Relaxed point defects in BaSr2Ti2O7 (I4/mmm)

Each is one defect in a periodic cell, named by the atoms that it adds and removes. Nearby atoms may have rearranged, and its site needn't be the most stable one. Unless it was free, the lattice is the bulk crystal's, which may come from another functional.

Nb in place of one Ti atom (Ba20NbO140Sr40Ti39, charge +1), relaxed in r2SCAN:
240
Lattice="-9.8611 -5.9166 -10.2633 -9.8611 5.9166 10.2633 0 15.7777 0" pbc="T T T"
O -9.861 -1.976 -10.255
O -9.861 1.972 -10.26
O -9.861 5.92 -10.254
O -9.861 9.861 -10.231
O -9.861 -3.923 -8.189
O -11.832 -1.967 -8.208
O -7.89 -1.968 -8.208
Ti -9.861 -1.925 -8.202
O -9.861 0.005 -8.212
O -11.831 1.974 -8.208
Ti -9.861 1.971 -8.204
O -7.891 1.974 -8.208
O -9.861 3.941 -8.211
O -11.832 5.914 -8.208
Ti -9.861 5.868 -8.203
O -7.89 5.914 -8.209
O -9.861 7.869 -8.188
Nb -9.861 9.861 -8.211
O -7.869 9.862 -8.189
Sr -11.844 0.008 -6.461
Sr -7.878 0.008 -6.461
Sr -11.843 3.937 -6.461
Sr -7.879 3.937 -6.461
Sr -11.88 7.844 -6.444
Sr -7.842 7.844 -6.444
Sr -11.88 11.877 -6.444
Sr -7.842 11.877 -6.444
O -9.862 -1.958 -6.27
O -9.861 1.973 -6.273
O -9.861 5.905 -6.27
O -9.863 9.864 -6.211
O -15.786 -0.002 -3.991
O -11.84 0 -3.991
O -7.884 0 -3.991
O -3.937 -0.002 -3.991
O -15.781 3.942 -3.995
O -11.837 3.942 -3.992
O -7.886 3.942 -3.992
O -3.942 3.942 -3.995
O -15.78 7.886 -3.992
O -11.842 7.88 -3.99
O -7.881 7.88 -3.99
O -3.942 7.885 -3.992
O -15.782 11.838 -3.994
O -11.843 11.842 -3.99
O -7.88 11.841 -3.99
O -3.941 11.838 -3.994
Sr -13.805 -1.969 -3.791
Sr -9.861 -1.971 -3.795
Sr -5.918 -1.969 -3.791
Sr -13.804 1.973 -3.795
Sr -9.861 1.974 -3.797
Sr -5.919 1.972 -3.795
Sr -13.805 5.916 -3.792
Sr -9.861 5.915 -3.795
Sr -5.918 5.915 -3.792
Sr -13.803 9.858 -3.796
Sr -9.861 9.859 -3.77
Sr -5.919 9.858 -3.796
Ti -15.774 0 -2.064
O -13.81 0 -2.053
Ti -11.831 0 -2.059
O -9.862 0 -2.056
Ti -7.892 0 -2.059
O -5.913 0 -2.053
Ti -3.95 0 -2.064
O -15.779 1.972 -2.052
O -11.834 1.972 -2.052
O -7.889 1.972 -2.052
O -3.944 1.972 -2.052
Ti -15.771 3.949 -2.065
O -13.807 3.944 -2.055
Ti -11.831 3.945 -2.06
O -9.861 3.943 -2.055
Ti -7.892 3.945 -2.06
O -5.916 3.944 -2.055
Ti -3.952 3.949 -2.065
O -1.972 3.943 -2.055
O -15.778 5.915 -2.054
O -3.944 5.915 -2.054
Ti -15.776 7.888 -2.06
O -13.808 7.887 -2.052
Ti -11.835 7.886 -2.055
O -9.861 7.886 -2.055
Ti -7.888 7.886 -2.055
O -5.915 7.887 -2.052
Ti -3.947 7.888 -2.06
O -15.778 9.861 -2.055
O -11.835 9.861 -2.053
O -7.888 9.861 -2.053
O -3.945 9.861 -2.055
Ti -15.771 11.827 -2.065
O -13.808 11.832 -2.054
Ti -11.833 11.834 -2.057
O -9.861 11.834 -2.055
Ti -7.89 11.834 -2.056
O -5.915 11.832 -2.054
Ti -3.952 11.826 -2.065
O -1.972 11.832 -2.054
O -15.78 13.805 -2.051
O -3.943 13.805 -2.051
O -11.834 5.915 -2.049
O -7.889 5.915 -2.049
O -11.835 13.806 -2.05
O -7.888 13.806 -2.049
O -11.832 0.001 0.003
O -7.891 0.001 0.003
Ba -17.726 1.996 -0.021
Ba -13.799 1.976 -0.004
Ba -9.861 1.976 -0.003
Ba -5.924 1.976 -0.004
Ba -1.997 1.996 -0.021
O -15.777 3.946 0.002
O -11.834 3.945 0.002
O -7.889 3.945 0.002
O -3.946 3.946 0.001
Ba -17.745 5.921 -0.005
Ba -13.804 5.919 0.001
Ba -9.861 5.917 0
Ba -5.919 5.919 0.001
Ba -1.977 5.921 -0.005
O -15.778 7.889 0.002
O -11.833 7.889 0.001
O -7.889 7.889 0.001
O -3.945 7.889 0.002
Ba -17.745 9.856 -0.005
Ba -13.804 9.859 0.001
Ba -9.861 9.86 0.001
Ba -5.919 9.859 0.001
Ba -1.977 9.856 -0.005
O -15.777 11.832 0.002
O -11.834 11.833 0.001
O -7.888 11.833 0.001
O -3.946 11.832 0.002
Ba -17.726 13.781 -0.021
Ba -13.799 13.803 -0.003
Ba -9.861 13.803 -0.002
Ba -5.923 13.803 -0.003
Ba -1.996 13.781 -0.021
O -15.782 15.778 0.009
O -3.941 15.778 0.008
O -15.773 1.972 2.053
O -11.832 1.972 2.053
O -7.89 1.972 2.053
O -3.949 1.972 2.053
O -13.807 3.947 2.058
Ti -11.83 3.947 2.058
O -9.861 3.947 2.056
Ti -7.891 3.947 2.058
O -5.916 3.947 2.058
Ti -15.769 3.951 2.056
Ti -3.953 3.951 2.056
O -15.776 5.917 2.056
O -11.833 5.918 2.054
O -7.889 5.918 2.054
O -3.946 5.917 2.056
Ti -15.774 7.89 2.059
O -13.806 7.891 2.057
Ti -11.833 7.891 2.06
O -9.861 7.891 2.056
Ti -7.889 7.891 2.06
O -5.916 7.89 2.057
Ti -3.948 7.89 2.059
O -15.776 9.863 2.057
O -11.833 9.863 2.055
O -7.889 9.863 2.055
O -3.946 9.863 2.056
Ti -15.769 11.828 2.055
O -13.807 11.833 2.059
Ti -11.829 11.833 2.06
O -9.861 11.834 2.056
Ti -7.892 11.833 2.06
O -5.916 11.833 2.059
Ti -3.953 11.828 2.055
O -15.773 13.807 2.053
O -11.832 13.807 2.054
O -7.891 13.807 2.054
O -3.949 13.807 2.053
Ti -15.724 15.778 2.06
O -13.8 15.778 2.054
Ti -11.817 15.779 2.06
O -9.861 15.779 2.056
Ti -7.904 15.779 2.06
O -5.923 15.778 2.054
Ti -3.997 15.778 2.06
O -1.994 15.778 2.074
Sr -13.8 5.921 3.798
Sr -9.861 5.918 3.782
Sr -5.922 5.92 3.797
Sr -13.802 9.859 3.797
Sr -9.861 9.86 3.797
Sr -5.92 9.859 3.797
Sr -13.794 13.799 3.802
Sr -9.861 13.799 3.801
Sr -5.928 13.799 3.802
Sr -13.794 17.756 3.8
Sr -9.861 17.759 3.799
Sr -5.928 17.757 3.8
O -15.784 3.94 3.996
O -11.835 3.944 3.994
O -7.887 3.944 3.994
O -3.939 3.94 3.996
O -15.781 7.89 3.994
O -11.833 7.891 3.994
O -7.89 7.89 3.994
O -3.941 7.89 3.994
O -15.784 11.841 3.996
O -11.835 11.836 3.994
O -7.888 11.836 3.994
O -3.938 11.841 3.996
O -15.768 15.779 3.994
O -11.832 15.779 3.992
O -7.891 15.779 3.992
O -3.956 15.778 3.994
O -9.861 5.916 6.25
O -9.861 9.851 6.272
O -9.861 13.804 6.271
O -9.861 17.757 6.272
Sr -11.848 3.931 6.463
Sr -7.876 3.931 6.463
Sr -11.85 7.903 6.462
Sr -7.873 7.903 6.462
Sr -11.834 11.834 6.468
Sr -7.889 11.835 6.468
Sr -11.835 15.774 6.467
Sr -7.888 15.774 6.467
Ti -9.862 5.915 8.132
O -11.825 5.916 8.207
O -7.897 5.916 8.207
O -9.861 7.88 8.208
Ti -9.862 9.864 8.199
O -7.889 9.859 8.209
O -9.861 11.83 8.21
O -11.833 13.804 8.208
Ti -9.861 13.804 8.203
O -7.89 13.804 8.208
O -9.861 15.78 8.21
Ti -9.861 17.744 8.198
O -7.889 17.749 8.209
O -9.861 19.729 8.21

One Ti vacancy (Ba9O63Sr18Ti17, charge -4), loosely relaxed in r2SCAN:
107
Lattice="11.8333 0 0 0 11.8333 0 5.9166 5.9166 10.2633" pbc="T T T"
Ba 5.914 1.964 0.018
Ba 1.961 5.917 0.017
Ba 5.915 5.918 0.021
Ba 9.867 5.918 0.017
Ba 5.914 9.872 0.019
Ba 1.889 1.895 0.074
Ba 9.94 1.892 0.075
Ba 1.889 9.941 0.075
Ba 9.939 9.941 0.076
O 11.831 2.131 2.033
O 5.915 3.95 2.016
O 3.947 5.918 2.016
O 7.881 5.917 2.017
O 11.831 5.917 2.025
O 5.914 7.884 2.016
O 11.83 9.701 2.034
O 2.128 11.834 2.035
O 5.913 11.834 2.025
O 9.698 11.833 2.034
O 3.967 1.993 2.07
O 7.861 1.993 2.069
Ti 3.929 3.93 2.097
Ti 7.905 3.928 2.098
Ti 11.835 3.928 2.109
O 1.991 3.97 2.069
O 9.84 3.97 2.07
O 1.99 7.864 2.069
Ti 3.927 7.906 2.098
Ti 7.904 7.904 2.099
O 9.84 7.863 2.07
Ti 11.833 7.904 2.112
O 3.966 9.843 2.07
O 7.861 9.842 2.069
Ti 3.926 11.835 2.111
Ti 7.9 11.833 2.11
Sr 5.913 5.915 3.748
Sr 9.864 5.917 3.792
Sr 13.799 5.916 3.793
Sr 5.915 9.867 3.791
Sr 10.06 10.06 3.76
Sr 13.598 10.063 3.761
Sr 10.063 13.602 3.759
Sr 13.598 13.604 3.763
Sr 5.915 13.798 3.792
O 3.986 3.989 3.994
O 7.843 3.99 3.995
O 11.831 3.994 4.032
O 3.988 7.846 3.995
O 7.84 7.845 3.995
O 11.832 7.84 4.032
O 3.988 11.833 4.033
O 7.84 11.835 4.033
O 11.829 11.831 4.326
O 5.914 5.916 6.147
O 9.9 5.916 6.232
O 13.759 5.917 6.233
O 5.912 9.903 6.231
O 5.915 13.762 6.233
O 9.847 9.848 6.276
O 13.818 9.847 6.277
O 9.846 13.817 6.277
O 13.818 13.819 6.28
Sr 3.929 3.933 6.445
Sr 7.898 3.931 6.448
Sr 3.928 7.901 6.447
Sr 7.9 7.905 6.446
Sr 11.83 3.955 6.483
Sr 11.831 7.882 6.482
Sr 3.951 11.837 6.484
Sr 7.877 11.835 6.483
Sr 11.832 11.835 6.616
Ti 5.913 5.918 8.15
O 7.909 5.917 8.112
O 15.754 5.916 8.112
O 5.915 7.911 8.111
O 5.914 15.757 8.112
Ti 9.85 5.92 8.221
O 11.833 5.918 8.191
Ti 13.813 5.919 8.222
O 9.854 7.887 8.204
O 13.81 7.886 8.205
Ti 9.842 9.848 8.23
O 11.833 9.842 8.238
Ti 13.822 9.846 8.232
Ti 5.916 9.854 8.219
O 7.885 9.857 8.203
O 15.782 9.856 8.204
O 5.915 11.834 8.191
O 9.84 11.835 8.238
O 13.825 11.834 8.239
Ti 5.914 13.818 8.223
O 7.884 13.811 8.205
Ti 9.841 13.827 8.232
O 11.833 13.827 8.239
Ti 13.82 13.825 8.235
O 15.781 13.813 8.206
O 9.854 15.783 8.204
O 13.809 15.782 8.205
O 5.915 5.916 9.955
O 9.866 5.917 10.189
O 13.795 5.917 10.191
O 9.838 9.84 10.237
O 13.827 9.839 10.238
O 5.914 9.87 10.19
O 5.915 13.797 10.19
O 9.837 13.829 10.238
O 13.826 13.829 10.24

One Ti vacancy (Ba9O63Sr18Ti17, charge -3, atomic moments summing to 0.8 μB), loosely relaxed in r2SCAN:
107
Lattice="11.8333 0 0 0 11.8333 0 5.9166 5.9166 10.2633" pbc="T T T"
Ba 5.914 1.966 0.011
Ba 1.964 5.917 0.012
Ba 5.914 5.918 0.02
Ba 9.867 5.917 0.012
Ba 5.914 9.87 0.013
Ba 1.888 1.89 0.079
Ba 9.941 1.891 0.081
Ba 1.888 9.945 0.08
Ba 9.94 9.944 0.081
O 5.914 3.954 2.029
O 3.951 5.918 2.029
O 7.877 5.918 2.029
O 11.83 5.917 2.024
O 5.914 7.881 2.029
O 5.915 11.835 2.024
O 3.964 1.995 2.067
O 7.864 1.995 2.067
O 11.831 2.116 2.099
Ti 3.936 3.937 2.077
Ti 7.898 3.936 2.078
Ti 11.834 3.927 2.109
O 1.992 3.967 2.066
O 9.838 3.967 2.067
O 1.992 7.868 2.066
Ti 3.935 7.898 2.079
Ti 7.897 7.897 2.079
O 9.837 7.867 2.067
Ti 11.833 7.906 2.111
O 11.83 9.716 2.097
O 3.964 9.841 2.067
O 7.864 9.841 2.067
O 2.115 11.835 2.099
Ti 3.925 11.835 2.11
Ti 7.904 11.834 2.109
O 9.715 11.834 2.099
Sr 5.915 5.916 3.766
Sr 9.873 5.915 3.796
Sr 13.788 5.916 3.796
Sr 5.915 9.877 3.796
Sr 9.945 9.947 3.751
Sr 13.716 9.947 3.752
Sr 9.946 13.72 3.752
Sr 13.717 13.722 3.753
Sr 5.915 13.788 3.796
O 3.961 3.964 3.986
O 7.867 3.964 3.986
O 11.832 4.013 4.033
O 11.832 7.82 4.033
O 3.962 7.871 3.987
O 7.867 7.872 3.987
O 4.009 11.833 4.034
O 7.819 11.835 4.033
O 11.829 11.835 4.233
O 5.914 5.914 6.149
O 9.898 5.917 6.241
O 13.766 5.916 6.242
O 5.914 9.897 6.241
O 5.915 13.768 6.242
O 9.872 9.872 6.261
O 13.792 9.872 6.262
O 9.869 13.793 6.263
O 13.795 13.794 6.263
Sr 7.887 3.945 6.449
Sr 3.939 7.891 6.45
Sr 7.887 7.889 6.45
Sr 3.94 3.943 6.45
Sr 11.83 3.953 6.474
Sr 11.832 7.885 6.474
Sr 3.951 11.837 6.475
Sr 7.878 11.837 6.474
Sr 11.832 11.835 6.598
O 7.908 5.916 8.123
O 15.754 5.916 8.123
O 5.914 7.91 8.122
O 5.914 15.756 8.123
Ti 5.911 5.918 8.154
Ti 9.846 5.92 8.219
O 11.832 5.917 8.2
Ti 13.814 5.92 8.219
O 9.856 7.89 8.194
O 13.809 7.89 8.196
Ti 9.84 9.847 8.231
Ti 13.82 9.847 8.232
Ti 5.914 9.852 8.216
O 7.888 9.857 8.194
O 11.833 9.861 8.227
O 15.776 9.857 8.195
O 5.916 11.833 8.201
O 9.858 11.833 8.225
O 13.806 11.833 8.227
Ti 5.913 13.819 8.22
O 7.888 13.811 8.196
Ti 9.84 13.827 8.233
O 11.833 13.807 8.227
Ti 13.819 13.826 8.233
O 15.775 13.81 8.197
O 9.856 15.777 8.195
O 13.807 15.777 8.196
O 5.915 5.916 9.963
O 9.854 5.917 10.203
O 13.809 5.917 10.205
O 9.842 9.845 10.234
O 13.821 9.844 10.235
O 5.915 9.855 10.205
O 5.915 13.81 10.203
O 9.842 13.823 10.234
O 13.82 13.822 10.235

One interstitial O atom (Ba9O64Sr18Ti18, charge -1, atomic moments summing to 0.8 μB), loosely relaxed in r2SCAN:
109
Lattice="11.8333 0 0 0 11.8333 0 5.9166 5.9166 10.2633" pbc="T T T"
O 3.943 3.934 0.018
Ba 9.86 5.926 0.012
Ba 9.862 9.855 0.009
O 2.005 7.885 1.922
O 5.88 7.885 1.921
O 3.942 1.966 2.035
O 7.881 1.968 2.037
O 11.838 1.968 2.037
O 1.966 3.936 2.039
Ti 3.944 3.937 2.018
O 5.915 3.938 2.039
Ti 7.884 3.929 2.042
O 9.857 3.913 2.014
Ti 11.837 3.928 2.042
O 3.942 5.911 2.032
Ti 3.943 7.886 2.012
O 3.944 9.875 2.027
O 7.896 9.868 2.029
O 11.825 9.866 2.029
O 1.976 11.836 2.028
Ti 3.946 11.836 2.046
O 5.911 11.837 2.027
O 7.882 5.919 2.055
O 11.837 5.918 2.057
Ti 7.858 7.885 2.091
O 9.86 7.881 2.144
Ti 11.865 7.883 2.092
Ti 7.896 11.819 2.062
O 9.861 11.839 2.058
Ti 11.83 11.818 2.061
Sr 9.859 5.807 3.794
Sr 5.884 5.915 3.771
Sr 13.837 5.914 3.773
Sr 5.882 9.866 3.771
Sr 13.841 9.866 3.771
Sr 5.911 13.814 3.781
Sr 9.861 13.795 3.787
Sr 13.809 13.811 3.783
O 7.559 7.96 3.918
O 12.162 7.958 3.919
Sr 9.861 9.786 3.857
O 3.942 3.944 3.98
O 7.888 3.92 3.978
O 11.832 3.92 3.978
O 3.944 7.897 3.96
O 3.945 11.846 3.973
O 7.86 11.839 3.983
O 11.861 11.839 3.982
O 9.859 7.652 5.247
O 9.865 5.652 6.284
O 5.901 5.922 6.254
O 13.823 5.921 6.255
O 5.883 9.869 6.255
O 13.837 9.867 6.256
O 9.861 10.16 6.301
O 5.909 13.807 6.25
O 9.862 13.788 6.263
O 13.815 13.808 6.251
Sr 7.823 7.88 6.427
Sr 11.896 7.876 6.427
Sr 3.946 3.932 6.455
Sr 7.905 3.934 6.469
Sr 11.819 3.932 6.468
Sr 3.941 7.892 6.451
Sr 3.942 11.861 6.46
Sr 7.889 11.871 6.464
Sr 11.832 11.873 6.464
O 9.861 7.899 8.146
Ti 9.856 9.878 8.144
Ti 5.91 5.919 8.194
O 7.883 5.934 8.199
Ti 9.861 5.916 8.211
O 11.843 5.933 8.202
Ti 13.809 5.918 8.196
O 15.779 5.908 8.199
O 5.883 7.895 8.213
O 13.838 7.894 8.215
Ti 5.906 9.869 8.182
O 7.883 9.861 8.191
O 11.836 9.861 8.189
Ti 13.806 9.869 8.183
O 15.776 9.879 8.214
O 5.912 11.833 8.199
O 13.809 11.833 8.199
Ti 5.913 13.813 8.217
O 7.884 13.811 8.196
Ti 9.862 13.805 8.225
O 11.844 13.812 8.197
Ti 13.81 13.812 8.218
O 15.78 13.809 8.195
O 5.916 15.784 8.195
O 13.81 15.783 8.195
O 9.862 11.866 8.294
O 9.863 15.774 8.259
O 5.909 5.919 10.248
O 9.861 5.934 10.219
O 13.814 5.917 10.249
Ba 7.88 7.892 10.235
Ba 11.84 7.893 10.236
Ba 7.884 11.828 10.245
Ba 11.836 11.828 10.246
O 5.902 13.807 10.219
O 9.861 13.822 10.228
O 13.821 13.807 10.219
Ba 7.882 15.786 10.245
Ba 11.84 15.784 10.245
Ba 15.777 7.886 10.254
O 5.919 9.867 10.258
O 13.799 9.867 10.258

One interstitial Ba atom (Ba10O63Sr18Ti18, charge +2), loosely relaxed in r2SCAN:
109
Lattice="11.8333 0 0 0 11.8333 0 5.9166 5.9166 10.2633" pbc="T T T"
Ba 9.854 1.905 0.006
Ba 9.852 9.854 0.001
O 3.932 11.808 0.015
O 7.909 11.807 0.111
O 11.789 11.805 0.106
O 7.799 5.877 1.936
O 11.898 5.877 1.937
O 9.842 7.736 1.936
O 3.932 1.961 2.026
O 1.981 3.912 2.006
O 5.89 3.911 2.006
Ti 7.832 3.94 1.987
Ti 11.889 3.941 1.986
O 9.848 3.998 1.95
O 3.933 5.887 2.006
O 1.991 7.849 1.981
Ti 7.819 7.815 1.969
Ti 11.903 7.814 1.969
O 5.872 7.85 1.979
O 3.931 9.811 2.02
O 7.839 9.811 2.036
O 11.859 9.809 2.032
O 1.953 11.816 2.049
Ti 3.949 11.801 2.037
Ti 7.885 11.811 2.028
Ti 11.847 11.811 2.024
O 7.876 1.961 2.067
O 11.823 1.962 2.064
Ti 3.944 3.911 2.088
Ti 3.943 7.848 2.104
O 5.894 11.813 2.052
O 9.839 11.836 2.262
Sr 9.86 2.329 3.615
Sr 9.858 5.878 3.738
Ba 9.853 9.489 3.712
Sr 5.925 5.88 3.774
Sr 13.783 5.878 3.775
Sr 5.905 9.851 3.777
Sr 13.811 9.856 3.772
Sr 5.91 13.75 3.784
Sr 13.803 13.749 3.781
O 7.89 3.996 3.929
O 11.813 3.997 3.93
O 7.807 7.738 3.92
O 11.893 7.738 3.921
O 3.934 3.94 3.963
O 3.932 7.838 3.967
O 3.923 11.797 3.977
O 7.735 11.808 4.104
O 11.954 11.806 4.097
Sr 9.853 11.894 5.261
O 9.852 14.055 6.126
O 9.849 5.913 6.246
O 13.816 5.884 6.25
O 9.847 9.653 6.235
O 5.883 5.885 6.252
O 5.83 9.826 6.277
O 13.867 9.823 6.273
O 5.815 13.761 6.277
O 13.883 13.764 6.273
Sr 3.936 3.881 6.434
Sr 7.899 3.907 6.428
Sr 11.803 3.907 6.43
Sr 3.938 7.889 6.441
Sr 7.881 7.862 6.441
Sr 11.821 7.859 6.443
Sr 3.931 11.794 6.475
Sr 7.394 11.78 6.572
Sr 12.297 11.785 6.566
O 9.847 11.827 7.849
Ti 5.906 5.879 8.116
Ti 13.802 5.88 8.112
O 7.856 13.761 8.129
O 11.843 13.76 8.131
O 7.863 5.892 8.193
Ti 9.854 5.889 8.152
O 11.835 5.893 8.193
O 15.765 5.884 8.211
O 5.909 7.836 8.209
O 13.791 7.834 8.206
O 9.849 7.856 8.211
O 7.853 9.848 8.166
Ti 9.854 9.827 8.18
O 11.846 9.848 8.161
Ti 5.873 13.825 8.242
Ti 9.85 13.787 8.173
Ti 13.824 13.825 8.239
O 5.908 15.767 8.207
O 9.848 15.773 8.193
O 13.792 15.766 8.205
Ti 5.873 9.771 8.259
Ti 13.83 9.773 8.256
O 15.766 9.751 8.257
O 5.797 11.801 8.276
O 13.9 11.799 8.272
O 15.766 13.851 8.259
O 9.851 9.882 10.13
O 9.851 13.731 10.077
Ba 7.905 7.838 10.24
Ba 11.802 7.839 10.239
O 5.931 9.791 10.233
O 13.77 9.788 10.229
Ba 7.911 11.803 10.206
Ba 11.795 11.799 10.203
Ba 15.768 11.799 10.241
O 5.942 13.802 10.228
O 13.757 13.802 10.225
Ba 7.907 15.769 10.235
Ba 11.801 15.769 10.232

One interstitial Ti atom (Ba9O63Sr18Ti19, charge +4), loosely relaxed in r2SCAN:
109
Lattice="11.8333 0 0 0 11.8333 0 5.9166 5.9166 10.2633" pbc="T T T"
Ba 1.976 1.973 0.004
Ba 5.911 1.974 0.004
Ba 1.982 5.959 0
Ba 5.904 5.958 0
Ba 1.98 9.816 0.001
Ba 5.908 9.815 0
O 7.965 7.888 0.146
O 11.756 7.889 0.149
O 9.858 3.824 1.914
O 9.859 11.953 1.914
O 3.943 1.972 2.046
O 7.811 1.972 1.977
O 11.908 1.973 1.977
Ti 7.837 3.897 1.964
Ti 11.882 3.899 1.963
O 1.994 3.959 2.039
O 5.889 3.958 2.038
Ti 7.901 7.879 2.006
Ti 11.824 7.883 2.01
O 1.995 11.82 2.036
O 5.892 11.82 2.036
Ti 7.839 11.864 1.96
Ti 11.885 11.866 1.959
O 3.943 5.922 2.062
O 7.912 5.907 2.073
O 11.808 5.908 2.074
O 1.932 7.89 2.141
Ti 3.946 7.883 2.149
O 5.956 7.89 2.139
O 3.944 9.852 2.064
O 7.913 9.876 2.069
O 11.809 9.877 2.07
Ti 3.943 3.947 2.172
Ti 3.945 11.818 2.173
O 9.86 7.888 2.453
Sr 9.861 5.426 3.604
Sr 9.862 10.348 3.606
Sr 9.86 13.804 3.745
Sr 5.974 5.909 3.814
Sr 13.748 5.911 3.815
Sr 5.979 9.864 3.817
Sr 13.746 9.864 3.817
Sr 5.97 13.8 3.788
Sr 13.753 13.801 3.786
O 7.9 3.88 3.95
O 11.819 3.879 3.949
O 7.903 11.901 3.947
O 11.817 11.902 3.947
O 3.943 3.947 4.011
O 3.945 7.886 4.009
O 3.945 11.833 4.012
O 7.991 7.897 4.16
O 11.729 7.899 4.162
Ti 9.86 7.887 4.689
O 9.859 6.466 5.831
O 9.859 9.308 5.836
O 9.859 13.806 6.245
O 5.881 5.904 6.295
O 13.84 5.905 6.296
O 5.878 9.875 6.298
O 13.844 9.873 6.299
O 5.92 13.806 6.265
O 13.801 13.804 6.262
Sr 7.857 3.926 6.45
Sr 11.864 3.924 6.451
Sr 3.945 3.985 6.467
Sr 3.944 7.889 6.482
Sr 3.945 11.792 6.467
Sr 7.859 11.852 6.45
Sr 11.863 11.852 6.451
Sr 7.712 7.886 6.63
Sr 12.008 7.886 6.629
O 9.861 11.779 8.046
O 9.861 15.827 8.049
O 7.916 5.899 8.143
O 11.807 5.899 8.143
O 7.915 9.875 8.141
O 11.807 9.875 8.141
Ti 5.903 13.807 8.124
Ti 13.818 13.806 8.121
Ti 5.903 5.894 8.209
Ti 13.819 5.894 8.211
O 15.778 5.882 8.245
O 9.861 7.886 8.235
Ti 5.903 9.885 8.211
Ti 13.818 9.885 8.213
O 15.778 9.897 8.247
O 5.919 11.855 8.226
O 13.804 11.855 8.226
O 7.872 13.805 8.208
Ti 9.859 13.805 8.158
O 11.85 13.805 8.208
O 15.778 13.806 8.205
O 5.918 15.759 8.225
O 13.805 15.759 8.224
O 5.881 7.89 8.253
O 13.841 7.89 8.254
Ti 9.861 5.93 8.376
Ti 9.861 9.847 8.368
O 9.861 5.883 10.184
Ba 15.778 7.887 10.22
O 9.86 9.892 10.175
Ba 15.778 11.813 10.241
O 9.86 13.805 10.196
Ba 15.777 15.795 10.243
O 5.974 17.729 10.248
O 13.746 17.729 10.249
O 5.974 9.885 10.254
O 13.746 9.885 10.254

O in place of one Ba atom (Ba8O64Sr18Ti18, charge +2), loosely relaxed in r2SCAN:
108
Lattice="11.8333 0 0 0 11.8333 0 5.9166 5.9166 10.2633" pbc="T T T"
O 7.919 3.954 0.005
O 7.021 7.43 0.017
O 4.764 7.469 0.017
O 3.947 1.944 2.033
O 7.889 1.946 2.039
O 11.834 1.961 2.023
O 5.919 3.909 2.043
O 9.857 3.95 2.026
O 1.978 3.951 2.025
Ti 3.987 4.023 2
Ti 7.847 4.023 1.994
Ti 11.831 3.97 2.03
O 11.831 5.912 2.025
O 2.02 7.869 1.98
O 9.816 7.871 1.979
Ti 11.833 7.889 2.029
O 3.968 9.768 1.988
O 7.867 9.768 1.988
O 11.834 9.838 2.04
O 1.978 11.808 2.038
O 5.919 11.82 2.037
O 9.861 11.808 2.036
Ti 3.945 11.876 2.043
Ti 7.89 11.876 2.037
Ti 11.836 11.845 2.053
O 3.924 5.925 2.157
O 7.913 5.93 2.155
Ti 3.978 7.883 2.326
Ti 7.857 7.885 2.334
O 5.919 7.9 2.424
Sr 9.846 13.835 3.708
Sr 13.824 13.834 3.708
Sr 5.92 5.782 3.833
Sr 9.901 5.883 3.809
Sr 13.767 5.883 3.806
Sr 9.885 9.886 3.796
Sr 13.784 9.885 3.794
Sr 5.915 9.994 3.84
Sr 5.918 13.824 3.787
O 3.985 3.914 3.968
O 7.856 3.925 3.971
O 11.834 3.949 3.964
O 11.835 7.86 3.952
O 3.953 11.758 3.965
O 7.885 11.753 3.963
O 11.833 11.815 3.973
O 3.793 7.917 4.124
O 8.048 7.92 4.128
O 9.713 13.84 6.128
O 13.964 13.849 6.125
O 9.872 5.846 6.292
O 13.802 5.844 6.29
O 5.92 5.901 6.285
O 9.901 9.833 6.286
O 13.768 9.836 6.286
O 5.919 9.87 6.293
O 5.918 13.78 6.302
Sr 11.834 4.08 6.419
Sr 11.83 11.705 6.426
Sr 3.999 11.81 6.445
Sr 7.845 11.807 6.445
Sr 3.973 3.978 6.457
Sr 7.871 3.975 6.459
Sr 3.935 7.911 6.545
Sr 7.905 7.912 6.543
Sr 11.834 7.905 6.464
O 11.836 13.823 7.843
Ti 9.893 13.803 7.924
Ti 13.777 13.807 7.915
O 9.836 11.847 8.1
O 13.834 11.852 8.096
Ti 5.919 5.931 8.209
O 7.896 5.895 8.219
O 11.838 5.906 8.218
O 15.779 5.893 8.223
Ti 9.862 5.961 8.22
Ti 13.809 5.962 8.214
O 5.919 7.881 8.233
O 9.867 7.863 8.221
O 13.805 7.865 8.219
O 11.837 9.836 8.212
Ti 5.92 9.89 8.23
O 7.898 9.868 8.228
Ti 9.902 9.944 8.243
Ti 13.77 9.947 8.233
O 15.771 9.87 8.226
O 5.921 11.831 8.231
Ti 5.919 13.815 8.229
O 5.919 15.758 8.213
O 7.937 13.793 8.273
O 15.733 13.793 8.274
O 9.886 15.69 8.264
O 13.786 15.689 8.268
O 11.806 12.606 10.24
Ba 7.885 7.885 10.26
Ba 11.837 7.941 10.257
Ba 15.778 7.887 10.257
O 5.914 9.889 10.256
O 9.835 9.862 10.261
Ba 7.942 11.857 10.258
Ba 15.729 11.856 10.257
O 5.918 13.804 10.257
Ba 7.885 15.793 10.26
Ba 15.782 15.79 10.259
Ba 11.835 15.887 10.257
O 5.919 17.707 10.258
O 9.862 17.728 10.258
O 13.809 17.729 10.26
